Relaxed structures: P4/nmm LaOF(001) on Pm-3m BaSnO3(100)

1 cell of LaOF(001) on 1 of BaSnO3(100), with [010] along [010]; the film is strained by +1.6% and +1.6% in the plane and −1.1% along its normal. The learned potential PET-MAD placed the film on the substrate, for up to three pairs of terminations. DFT then relaxed up to 6 Å on each side of the interface, with the rest of the substrate held and the rest of the film rigid, and the same atoms of each slab alone.

The interface (5 Ba, 8 F, 8 La, 23 O and 5 Sn atoms), relaxed in r2SCAN+rVV10:
49
Lattice="4.1233 0 0 0 4.1233 0 0 0 56" pbc="T T F"
O 2.059 2.06 6.966
Ba 0.001 4.122 7.09
O 0 2.06 9.027
Sn 2.061 2.059 9.005
O 2.062 4.122 9.027
O 2.061 2.062 11.076
Ba 4.121 4.12 11.105
O 2.062 0 13.139
O 0 2.062 13.139
Sn 2.062 2.062 13.139
Ba 0 0 15.201
O 2.062 2.062 15.201
O 2.062 0 17.263
O 0 2.062 17.263
Sn 2.062 2.062 17.263
Ba 0 0 19.324
O 2.062 2.062 19.324
O 2.062 0 21.389
O 0 2.062 21.389
Sn 2.062 2.062 21.378
O 2.062 2.062 23.432
Ba 0 0 23.485
Sn 2.062 2.063 25.463
O 2.063 0.002 25.561
O 0.001 2.062 25.561
F 2.062 2.062 27.458
La 4.121 0.001 28.035
O 2.061 0.001 29.25
O 4.123 2.063 29.249
La 2.061 2.062 30.467
F 2.061 0.001 32.105
F 0 2.062 32.103
La 4.122 0.001 33.735
O 2.061 0.002 34.969
O 0 2.062 34.971
La 2.061 2.063 36.205
F 2.061 0.001 37.837
F 0 2.062 37.835
La 4.122 0.001 39.467
O 2.061 0.002 40.701
O 0 2.062 40.703
La 2.061 2.063 41.937
F 2.061 0.001 43.569
F 0 2.062 43.566
La 4.119 0 45.218
O 0.004 2.064 46.33
O 2.064 0.003 46.582
La 2.058 2.063 47.707
F 0.002 2.07 49.051

The strained slab of P4/nmm LaOF(001) alone (8 F, 8 La and 8 O atoms), relaxed in r2SCAN+rVV10:
24
Lattice="4.1233 0 0 0 4.1233 0 0 0 35.84" pbc="T T F"
F 4.104 2.063 6.73
La 4.119 4.123 8.055
O 2.06 0.002 9.169
O 4.122 2.064 9.435
La 2.059 2.063 10.551
F 2.059 0.001 12.191
F 4.122 2.062 12.188
La 4.121 0.001 13.821
O 2.06 0.002 15.055
O 4.122 2.062 15.057
La 2.06 2.063 16.291
F 2.059 0.001 17.922
F 4.122 2.062 17.92
La 4.121 0.001 19.553
O 2.06 0.002 20.787
O 4.122 2.062 20.789
La 2.06 2.063 22.022
F 2.059 0.001 23.654
F 4.122 2.062 23.652
La 4.118 0 25.303
O 0.003 2.064 26.416
O 2.063 0.003 26.668
La 2.057 2.063 27.792
F 0.001 2.07 29.137

The interface (5 Ba, 8 F, 8 La, 23 O and 5 Sn atoms), relaxed in r2SCAN+rVV10:
49
Lattice="4.1233 0 0 0 4.1233 0 0 0 56" pbc="T T F"
Sn 2.06 2.06 6.842
O 4.122 2.059 6.824
O 2.064 4.122 6.824
Ba 4.122 4.12 8.815
O 2.062 2.061 8.868
O 0.001 2.061 10.924
Sn 2.062 2.06 10.93
O 2.064 4.122 10.925
Ba 0 0 12.985
O 2.062 2.062 12.985
O 2.062 0 15.046
O 0 2.062 15.046
Sn 2.062 2.062 15.046
Ba 0 0 17.108
O 2.062 2.062 17.108
O 2.062 0 19.17
O 0 2.062 19.17
Sn 2.062 2.062 19.17
Ba 0 0.001 21.199
O 2.062 2.064 21.231
O 2.062 0.002 23.248
O 0 2.054 23.247
Sn 2.062 2.063 23.311
Ba 0 4.12 25.126
O 2.061 2.079 25.401
F 4.112 0.253 27.527
La 2.061 2.059 28.244
O 2.058 0.044 29.437
O 4.121 2.135 29.451
La 4.12 0.054 30.656
F 2.059 0.063 32.293
F 4.12 2.125 32.295
La 2.058 2.125 33.925
O 2.059 0.063 35.161
O 4.12 2.125 35.159
La 4.12 0.064 36.395
F 2.059 0.063 38.025
F 4.12 2.125 38.027
La 2.058 2.125 39.657
O 2.059 0.063 40.893
O 4.12 2.125 40.891
La 4.12 0.064 42.127
F 2.059 0.063 43.757
F 4.12 2.125 43.759
La 2.054 2.124 45.408
O 2.063 0.064 46.52
O 0 2.127 46.773
La 4.117 0.064 47.897
F 2.061 0.071 49.241
